Relaxed crystal structures

GaCrO3 (R-3), relaxed in HSE06:
{"group": "R-3", "cell": {"a": 4.967, "c": 13.539}, "sites": [["Ga", "6c", 0, 0, 0.1429], ["Cr", "6c", 0, 0, 0.3462], ["O", "18f", 0.0004, 0.3043, 0.2498]]}

CoAlO3 (R-3), relaxed in HSE06:
{"group": "R-3", "cell": {"a": 4.761, "c": 12.922}, "sites": [["Co", "6c", 0, 0, 0.1559], ["Al", "6c", 0, 0, 0.3539], ["O", "18f", 0, 0.3041, 0.2505]]}

AlCrO3 (C2/c), relaxed in HSE06:
{"group": "C2/c", "cell": {"a": 9.316, "b": 8.586, "c": 5.067, "beta": 99.38}, "sites": [["Al", "8f", 0.1898, 0.0919, 0.3043], ["Cr", "4e", 0, 0.4081, 0.25], ["Cr", "4e", 0, 0.7685, 0.25], ["O", "8f", 0.1117, 0.248, 0.1126], ["O", "8f", 0.1141, 0.4096, 0.6225], ["O", "8f", 0.1354, 0.0788, 0.6214]]}

AlCrO3 (R32), relaxed in HSE06:
{"group": "R32", "cell": {"a": 4.869, "c": 13.207}, "sites": [["Cr", "6c", 0, 0, 0.0987], ["Al", "6c", 0, 0, 0.3995], ["O", "9d", 0.3181, 0, 0], ["O", "9e", 0.7049, 0, 0.5]]}
